Relaxed structures from a DFT study of BH2 adsorbed on Rh(111) precovered with 23.8 B per nm²

They can include metastable forms and reference structures, such as a clean host or a free molecule. Learned potentials proposed many of the starting structures, and made any amorphous part.

A slab (B25H2Rh64), relaxed in rev-vdW-DF2 with the first 32 atoms held:
91
Lattice="10.7803 0 0 -5.3901 9.336 0 0 0 25" pbc="T T F"
Rh 0 1.556 6
Rh 2.695 1.556 6
Rh 5.39 1.556 6
Rh 8.085 1.556 6
Rh -1.347 3.89 6
Rh 1.347 3.89 6
Rh 4.043 3.89 6
Rh 6.738 3.89 6
Rh -2.695 6.224 6
Rh 0 6.224 6
Rh 2.695 6.224 6
Rh 5.39 6.224 6
Rh -4.043 8.558 6
Rh -1.348 8.558 6
Rh 1.348 8.558 6
Rh 4.043 8.558 6
Rh 1.347 0.778 8.2
Rh 4.043 0.778 8.2
Rh 6.738 0.778 8.2
Rh 9.433 0.778 8.2
Rh 0 3.112 8.2
Rh 2.695 3.112 8.2
Rh 5.39 3.112 8.2
Rh 8.085 3.112 8.2
Rh -1.347 5.446 8.2
Rh 1.347 5.446 8.2
Rh 4.043 5.446 8.2
Rh 6.738 5.446 8.2
Rh -2.695 7.78 8.2
Rh 0 7.78 8.2
Rh 2.695 7.78 8.2
Rh 5.39 7.78 8.2
Rh -0.014 4.682 10.312
Rh -4.003 6.981 10.325
Rh -1.372 7.015 10.332
Rh 0.052 9.31 10.298
Rh 6.692 2.296 10.389
Rh 8.09 4.643 10.367
Rh 1.32 7.012 10.435
Rh 4.018 6.955 10.432
Rh -2.644 9.32 10.369
Rh 2.682 9.307 10.414
Rh -1.324 2.309 10.52
Rh 2.676 4.643 10.479
Rh 5.401 4.652 10.479
Rh 5.394 9.328 10.52
Rh 1.361 2.28 10.557
Rh 4.078 2.301 10.616
B 5.49 7.489 11.829
B 7.936 3.214 11.868
B 2.65 3.165 12.042
B 2.552 1.234 12.106
B 10.074 1.179 12.141
B 4.048 4.582 12.133
B -1.294 4.725 12.074
B 1.952 8.275 12.057
Rh 4.442 0.265 12.565
Rh -2.939 6.095 12.557
Rh -0.223 6.507 12.632
Rh 7.857 1.322 12.703
Rh 0.704 3.93 12.694
Rh 2.469 6.22 12.731
Rh -3.801 8.671 12.789
Rh 5.797 3.223 12.914
Rh 4.107 8.523 13.065
B -1.926 7.764 13.187
Rh 5.229 5.969 13.279
Rh -2.085 3.791 13.771
B 6.848 4.779 13.766
B 6.089 1.272 13.9
Rh 3.25 3.811 13.956
Rh 1.348 8.495 14.036
Rh -0.173 1.572 14.059
B 4.574 2.075 14.229
B -0.579 7.801 14.294
Rh 2.626 1.257 14.378
B 3.026 7.215 14.616
B 5.586 8.903 14.598
B 4.846 0.369 14.704
B 1.374 2.934 14.677
B -0.174 3.687 14.683
B 1.559 6.295 14.679
B 1.281 4.62 14.811
B 4.602 7.367 14.926
B -1.88 8.592 14.962
B -3.54 8.677 14.959
Rh -0.443 5.823 15.248
B 6.157 7.491 15.413
H -2.442 6.304 15.754
B -3.008 7.384 16.07
H -2.882 7.733 17.215

A slab (B25H2Rh64), relaxed in rev-vdW-DF2 with the first 32 atoms held:
91
Lattice="10.7803 0 0 -5.3901 9.336 0 0 0 25" pbc="T T F"
Rh 0 1.556 6
Rh 2.695 1.556 6
Rh 5.39 1.556 6
Rh 8.085 1.556 6
Rh -1.347 3.89 6
Rh 1.347 3.89 6
Rh 4.043 3.89 6
Rh 6.738 3.89 6
Rh -2.695 6.224 6
Rh 0 6.224 6
Rh 2.695 6.224 6
Rh 5.39 6.224 6
Rh -4.043 8.558 6
Rh -1.348 8.558 6
Rh 1.348 8.558 6
Rh 4.043 8.558 6
Rh 1.347 0.778 8.2
Rh 4.043 0.778 8.2
Rh 6.738 0.778 8.2
Rh 9.433 0.778 8.2
Rh 0 3.112 8.2
Rh 2.695 3.112 8.2
Rh 5.39 3.112 8.2
Rh 8.085 3.112 8.2
Rh -1.347 5.446 8.2
Rh 1.347 5.446 8.2
Rh 4.043 5.446 8.2
Rh 6.738 5.446 8.2
Rh -2.695 7.78 8.2
Rh 0 7.78 8.2
Rh 2.695 7.78 8.2
Rh 5.39 7.78 8.2
Rh 4.045 2.32 10.332
Rh -1.352 2.376 10.348
Rh 2.644 4.657 10.348
Rh 2.72 0.051 10.38
Rh 6.737 2.323 10.383
Rh 0.013 4.727 10.374
Rh -3.941 6.964 10.375
Rh -1.382 7 10.35
Rh 1.321 7.044 10.44
Rh -0.027 9.334 10.363
Rh -0.002 0.057 10.466
Rh 1.325 2.354 10.539
Rh 5.431 4.6 10.485
Rh 8.082 4.665 10.479
Rh 4.038 6.981 10.454
Rh 2.705 9.311 10.463
B 5.604 7.752 11.733
B 3.98 5.038 11.892
B 1.358 9.266 12.015
B -0.595 1.407 12.058
B 0.385 5.86 12.091
B 2.59 1.156 12.187
B 8.061 3.701 12.299
Rh 5.355 1.566 12.576
Rh 2.922 3.231 12.613
Rh -0.585 3.594 12.621
B 5.077 3.776 12.578
Rh -0.322 7.835 12.568
Rh 8.134 1.672 12.678
Rh 2.576 6.272 12.728
Rh -3.261 8.366 12.721
Rh 5.502 6.083 13.001
Rh -2.299 5.722 13.072
Rh 4.438 8.745 13.101
Rh 0.82 1.435 13.606
Rh 6.669 3.713 13.921
Rh 1.83 8.812 14.019
B 0.681 3.486 14.225
Rh 0.328 5.723 14.181
Rh 3.365 1.088 14.332
B 6.73 1.538 14.393
B -1.413 7.16 14.354
B -4.581 8.786 14.397
B 7.031 5.688 14.535
B 3.371 7.359 14.453
B 2.253 2.836 14.629
B 5.193 2.255 14.704
B 0.143 7.859 14.73
B 5.443 0.442 14.839
Rh 4.027 4.238 14.772
B 5.018 7.483 14.788
B 1.893 4.446 14.893
B 2.468 5.988 14.864
B -2.85 8.353 14.867
B -4.13 7.252 15.074
B -1.264 8.638 15.19
B 3.926 6.439 15.841
H 4.672 5.322 16.015
H 3.725 6.801 16.972

A slab (B25H2Rh64), relaxed in rev-vdW-DF2 with the first 32 atoms held:
91
Lattice="10.7803 0 0 -5.3901 9.336 0 0 0 25" pbc="T T F"
Rh 0 1.556 6
Rh 2.695 1.556 6
Rh 5.39 1.556 6
Rh 8.085 1.556 6
Rh -1.347 3.89 6
Rh 1.347 3.89 6
Rh 4.043 3.89 6
Rh 6.738 3.89 6
Rh -2.695 6.224 6
Rh 0 6.224 6
Rh 2.695 6.224 6
Rh 5.39 6.224 6
Rh -4.043 8.558 6
Rh -1.348 8.558 6
Rh 1.348 8.558 6
Rh 4.043 8.558 6
Rh 1.347 0.778 8.2
Rh 4.043 0.778 8.2
Rh 6.738 0.778 8.2
Rh 9.433 0.778 8.2
Rh 0 3.112 8.2
Rh 2.695 3.112 8.2
Rh 5.39 3.112 8.2
Rh 8.085 3.112 8.2
Rh -1.347 5.446 8.2
Rh 1.347 5.446 8.2
Rh 4.043 5.446 8.2
Rh 6.738 5.446 8.2
Rh -2.695 7.78 8.2
Rh 0 7.78 8.2
Rh 2.695 7.78 8.2
Rh 5.39 7.78 8.2
Rh 4.089 2.349 10.303
Rh 6.724 2.389 10.308
Rh 0.006 4.678 10.296
Rh 8.074 0.048 10.408
Rh -1.315 2.338 10.387
Rh 1.373 2.299 10.405
Rh 2.692 4.665 10.442
Rh -3.994 6.958 10.406
Rh -1.345 6.967 10.382
Rh 1.328 7.05 10.407
Rh 3.98 6.963 10.424
Rh 0.008 0.029 10.502
Rh 5.413 0.026 10.545
Rh 8.092 4.632 10.465
Rh -2.622 9.313 10.481
Rh 5.409 4.664 10.727
B 5.383 7.649 11.758
B 2.804 2.999 11.932
B -1.167 5.366 11.918
B 6.924 3.669 12.047
B 1.628 8.421 12.026
B 1.826 1.121 12.128
B 9.292 1.316 12.193
B 3.853 4.699 12.204
Rh 0.96 3.877 12.485
Rh 7.147 1.373 12.606
Rh 4.024 1.397 12.655
Rh 2.302 6.233 12.707
Rh -1.185 8.114 12.652
Rh -1.75 3.362 12.85
Rh -3.038 5.888 12.935
Rh -3.869 8.482 12.866
Rh 3.776 8.669 12.875
Rh 5.009 6.15 13.216
Rh 0.151 1.429 13.578
Rh 6.006 3.585 13.866
Rh -0.474 5.686 13.905
Rh 3.226 3.725 13.978
Rh 1.185 8.5 14.086
B 5.964 1.356 14.263
B -0.188 3.535 14.27
B 5.544 8.924 14.547
B 4.677 0.267 14.647
B 4.461 2.119 14.643
B 6.466 5.499 14.613
B -0.605 7.658 14.64
B 1.348 2.855 14.653
B 1.201 4.544 14.688
B 1.476 6.231 14.672
B -2.131 6.772 14.746
B 2.8 7.221 14.694
B 4.314 7.714 14.749
B -2.011 8.521 14.801
Rh 2.55 1.138 14.941
B 5.911 7.237 14.9
B -3.624 8.354 15.134
H -2.381 6.183 15.9
B -3.669 6.549 15.926
H 6.977 6.522 17.119

A slab (B25H2Rh64), relaxed in rev-vdW-DF2 with the first 32 atoms held:
91
Lattice="10.7803 0 0 -5.3901 9.336 0 0 0 25" pbc="T T F"
Rh 0 1.556 6
Rh 2.695 1.556 6
Rh 5.39 1.556 6
Rh 8.085 1.556 6
Rh -1.347 3.89 6
Rh 1.347 3.89 6
Rh 4.043 3.89 6
Rh 6.738 3.89 6
Rh -2.695 6.224 6
Rh 0 6.224 6
Rh 2.695 6.224 6
Rh 5.39 6.224 6
Rh -4.043 8.558 6
Rh -1.348 8.558 6
Rh 1.348 8.558 6
Rh 4.043 8.558 6
Rh 1.347 0.778 8.2
Rh 4.043 0.778 8.2
Rh 6.738 0.778 8.2
Rh 9.433 0.778 8.2
Rh 0 3.112 8.2
Rh 2.695 3.112 8.2
Rh 5.39 3.112 8.2
Rh 8.085 3.112 8.2
Rh -1.347 5.446 8.2
Rh 1.347 5.446 8.2
Rh 4.043 5.446 8.2
Rh 6.738 5.446 8.2
Rh -2.695 7.78 8.2
Rh 0 7.78 8.2
Rh 2.695 7.78 8.2
Rh 5.39 7.78 8.2
Rh 4.047 2.325 10.333
Rh -1.349 2.367 10.337
Rh 0.031 4.721 10.347
Rh 2.641 4.67 10.338
Rh 2.745 0.038 10.381
Rh 5.38 0.025 10.383
Rh 6.737 2.334 10.379
Rh -3.953 6.958 10.378
Rh -1.371 6.997 10.398
Rh 4.014 6.976 10.437
Rh 8.084 0.005 10.486
Rh 0.002 0.061 10.463
Rh 1.337 2.356 10.507
Rh 5.426 4.611 10.5
Rh 8.081 4.656 10.496
Rh 1.301 7.036 10.517
B 5.516 7.734 11.706
B 3.962 5.033 11.902
B 1.382 8.695 11.932
B -0.665 1.402 12.046
B -0.157 5.989 12.02
B 2.446 1.186 12.156
B 7.957 3.765 12.352
Rh 5.387 1.627 12.552
Rh 2.85 3.258 12.588
Rh -0.694 3.668 12.593
B 5.016 3.751 12.599
Rh 8.096 1.735 12.682
Rh -0.62 8.054 12.7
Rh -3.438 8.43 12.692
Rh 2.605 6.307 12.753
Rh 5.461 6.113 13.024
Rh -2.397 5.809 13.093
Rh 4.381 8.768 13.096
Rh 0.733 1.494 13.594
Rh 1.76 8.817 13.942
Rh 6.605 3.754 13.973
Rh 0.28 5.8 14.092
B 0.618 3.552 14.152
Rh 3.305 1.121 14.271
B 6.675 1.549 14.35
B -4.67 8.837 14.414
B -1.441 7.097 14.49
B 3.292 7.416 14.476
B 2.184 2.88 14.598
B 6.917 5.726 14.602
B 5.126 2.274 14.662
Rh 3.945 4.292 14.748
B 5.378 0.446 14.778
B 1.821 4.498 14.838
B 4.942 7.528 14.807
B 0.107 7.877 14.782
B -2.918 8.369 14.804
B 2.399 6.035 14.864
B -4.209 7.306 15.095
B -1.325 8.66 15.129
B 3.834 6.49 15.862
H 4.577 5.377 16.015
H 3.636 6.847 16.994

A slab (B25H2Rh64), relaxed in rev-vdW-DF2 with the first 32 atoms held:
91
Lattice="10.7803 0 0 -5.3901 9.336 0 0 0 25" pbc="T T F"
Rh 0 1.556 6
Rh 2.695 1.556 6
Rh 5.39 1.556 6
Rh 8.085 1.556 6
Rh -1.347 3.89 6
Rh 1.347 3.89 6
Rh 4.043 3.89 6
Rh 6.738 3.89 6
Rh -2.695 6.224 6
Rh 0 6.224 6
Rh 2.695 6.224 6
Rh 5.39 6.224 6
Rh -4.043 8.558 6
Rh -1.348 8.558 6
Rh 1.348 8.558 6
Rh 4.043 8.558 6
Rh 1.347 0.778 8.2
Rh 4.043 0.778 8.2
Rh 6.738 0.778 8.2
Rh 9.433 0.778 8.2
Rh 0 3.112 8.2
Rh 2.695 3.112 8.2
Rh 5.39 3.112 8.2
Rh 8.085 3.112 8.2
Rh -1.347 5.446 8.2
Rh 1.347 5.446 8.2
Rh 4.043 5.446 8.2
Rh 6.738 5.446 8.2
Rh -2.695 7.78 8.2
Rh 0 7.78 8.2
Rh 2.695 7.78 8.2
Rh 5.39 7.78 8.2
Rh 6.72 2.346 10.284
Rh -0.009 4.709 10.302
Rh -1.38 7 10.302
Rh 2.734 0.013 10.403
Rh 8.088 0.005 10.43
Rh -1.337 2.344 10.43
Rh 4.075 2.332 10.363
Rh 1.346 2.378 10.447
Rh -2.674 4.636 10.379
Rh -4.004 6.966 10.368
Rh 1.358 7.029 10.412
Rh 4.013 6.969 10.439
Rh 5.388 0.042 10.453
Rh 2.721 4.661 10.524
Rh 0.014 0.022 10.562
Rh 5.413 4.646 10.738
B 5.437 7.551 11.834
B 7.019 3.573 11.893
B 2.801 2.975 12.036
B 1.749 1.183 12.071
B -0.744 5.551 12.115
B 9.186 1.292 12.194
B 1.736 8.383 12.185
B 3.953 4.743 12.339
Rh -0.292 7.683 12.521
Rh 7.094 1.232 12.599
Rh 0.855 3.994 12.571
Rh -2.765 6.135 12.596
Rh 3.879 1.075 12.658
Rh 2.413 6.226 12.786
Rh -3.767 8.583 12.844
Rh -1.856 3.49 12.901
Rh 3.848 8.591 12.94
Rh 5.566 3.333 13.343
Rh 5.31 6.103 13.348
Rh 0.069 1.445 13.509
B 7.074 4.633 13.528
B -2.105 7.652 13.808
Rh 3.059 3.746 14.065
B 5.813 1.322 14.229
Rh -0.583 5.678 14.259
B -0.281 3.496 14.361
Rh 1.284 8.586 14.404
B 5.54 8.889 14.447
B 4.329 2.074 14.668
B 1.242 2.804 14.701
B -0.605 7.829 14.674
B 1.517 6.116 14.767
B 2.845 7.128 14.767
B 4.408 7.538 14.849
B 1.096 4.472 14.853
B 4.611 0.327 14.982
Rh 2.482 1.154 14.968
B -3.578 8.463 14.972
B 5.945 7.455 15.366
B -1.996 8.462 15.444
H -2.833 6.284 16.261
B -3.333 7.38 16.347
H -3.607 7.862 17.42

A slab (B24Rh64), relaxed in rev-vdW-DF2 with the first 32 atoms held:
88
Lattice="10.7803 0 0 -5.3901 9.336 0 0 0 25" pbc="T T F"
Rh 0 1.556 6
Rh 2.695 1.556 6
Rh 5.39 1.556 6
Rh 8.085 1.556 6
Rh -1.347 3.89 6
Rh 1.347 3.89 6
Rh 4.043 3.89 6
Rh 6.738 3.89 6
Rh -2.695 6.224 6
Rh 0 6.224 6
Rh 2.695 6.224 6
Rh 5.39 6.224 6
Rh -4.043 8.558 6
Rh -1.348 8.558 6
Rh 1.348 8.558 6
Rh 4.043 8.558 6
Rh 1.347 0.778 8.2
Rh 4.043 0.778 8.2
Rh 6.738 0.778 8.2
Rh 9.433 0.778 8.2
Rh 0 3.112 8.2
Rh 2.695 3.112 8.2
Rh 5.39 3.112 8.2
Rh 8.085 3.112 8.2
Rh -1.347 5.446 8.2
Rh 1.347 5.446 8.2
Rh 4.043 5.446 8.2
Rh 6.738 5.446 8.2
Rh -2.695 7.78 8.2
Rh 0 7.78 8.2
Rh 2.695 7.78 8.2
Rh 5.39 7.78 8.2
Rh 4.093 2.346 10.306
Rh 6.723 2.385 10.307
Rh 0.006 4.681 10.309
Rh 8.078 0.048 10.413
Rh -1.314 2.332 10.395
Rh 1.369 2.298 10.399
Rh -3.991 6.961 10.402
Rh -1.33 6.981 10.389
Rh 1.33 7.05 10.398
Rh 3.969 6.96 10.415
Rh 0.005 0.029 10.473
Rh 5.421 0.028 10.545
Rh 8.094 4.633 10.458
Rh 2.683 4.661 10.455
Rh -2.62 9.327 10.461
Rh 5.41 4.662 10.727
B 5.365 7.66 11.731
B 2.793 2.99 11.939
B -1.187 5.359 11.919
B 6.933 3.634 12.044
B 1.612 8.439 12.009
B 1.773 1.194 12.172
B 9.327 1.313 12.218
B 3.833 4.702 12.212
Rh 0.934 3.842 12.504
Rh 7.15 1.391 12.619
Rh 4.005 1.385 12.655
Rh 2.231 6.238 12.727
Rh -1.283 8.095 12.686
Rh -1.759 3.358 12.841
Rh -3.91 8.555 12.793
Rh -3.144 5.82 12.92
Rh 3.758 8.669 12.896
Rh 4.925 6.186 13.164
Rh 0.102 1.418 13.706
Rh 5.946 3.637 13.832
Rh -0.572 5.663 13.932
Rh 3.199 3.721 13.979
Rh 1.144 8.528 14.059
B 5.925 1.37 14.245
B -0.203 3.53 14.307
B -2.252 7.056 14.328
B 4.439 2.134 14.648
B 6.334 5.565 14.571
B 5.572 8.802 14.577
B 4.646 0.267 14.688
B 1.334 2.866 14.708
B 1.18 4.576 14.68
B 1.361 6.298 14.666
B 2.747 7.255 14.675
B -0.617 7.663 14.671
B 4.286 7.678 14.779
Rh 2.552 1.1 14.934
B -3.584 8.293 14.991
B 5.899 7.163 15.086
B -1.97 8.507 15.197
